Crystal record: BaRa3Te4 (Pm-3m)

BaRa3Te4 was built from RaTe (Fm-3m; itself a constructed crystal) by replacing 25% of the Ra by Ba in an ordered pattern.

How was it computed?
HSE06: hybrid DFT (our DFT code), gave the structure
r2SCAN: meta-GGA DFT (our DFT code), relaxed for itself
HSEsol+SOC: hybrid DFT (our DFT code), relaxed for itself

Computing times, on virtual CPUs of a shared AMD EPYC server
Method | k-points | One run
HSE06 (our DFT code) | 4×4×4 | 58 s on 6 CPUs
r2SCAN (our DFT code) | 4×4×4 | 50 s on 1 CPU
r2SCAN+rVV10 (our DFT code) | 4×4×4 | 24 s on 2 CPUs
mTASK (VASP) | 4×4×4 | not given
HSEsol+SOC (our DFT code) | 2×2×2 | 4.6 min on 4 CPUs
One run is the wall time to compute the 8-atom cell from scratch, at fixed geometry with those k-points, plus any analysis of its bands, orbitals and charges, which differs between methods. Semilocal runs correct the energies, forces and stresses of HSEsol+SOC (our DFT code) for a coarse k-mesh, and a single run's time leaves them out.

HSEsol is HSE06's screened hybrid on PBEsol in place of PBE.

What does the calculation predict?
Property | Method and value
Band gap (eV) | HSE06 gives 2.51, r2SCAN gives 2.18, HSEsol+SOC gives 2.00
Volume per atom (Å³) | HSE06 gives 46.55, r2SCAN gives 47.02, HSEsol+SOC gives 44.86
Bulk modulus (GPa) | HSE06 gives 29, r2SCAN gives 29, HSEsol+SOC gives 31
Harmonic-mean electron mass (m_e) | r2SCAN gives 0.398, HSEsol+SOC gives 0.364
Harmonic-mean hole mass (m_e) | r2SCAN gives 0.44, HSEsol+SOC gives 0.33
Shear modulus (GPa) | HSE06 gives 16, r2SCAN gives 17, HSEsol+SOC gives 17

In HSE06 the gap is direct in this ordered cell. mTASK in the program VASP disagrees on the band gap, giving 3.73 eV.

What is known of its stability?
At 0 K, PBEsol in our DFT code finds no imaginary vibration at the zone centre. Its HSE06 energy of mixing from RaTe and BaTe in the Fm-3m structure is +5 meV/atom.

Where are the atoms?
The crystal is cubic (Pm-3m). Its primitive cell in extended XYZ format, in Å:
8
Lattice="7.1943 0 0 0 7.1943 0 0 0 7.1943" pbc="T T T"
Te 3.597 3.597 3.597
Te 3.597 0 0
Te 0 3.597 0
Te 0 0 3.597
Ba 0 0 0
Ra 0 3.597 3.597
Ra 3.597 0 3.597
Ra 3.597 3.597 0

Ba has 6 Te at 3.60 Å; Ra has 6 Te at 3.60 Å.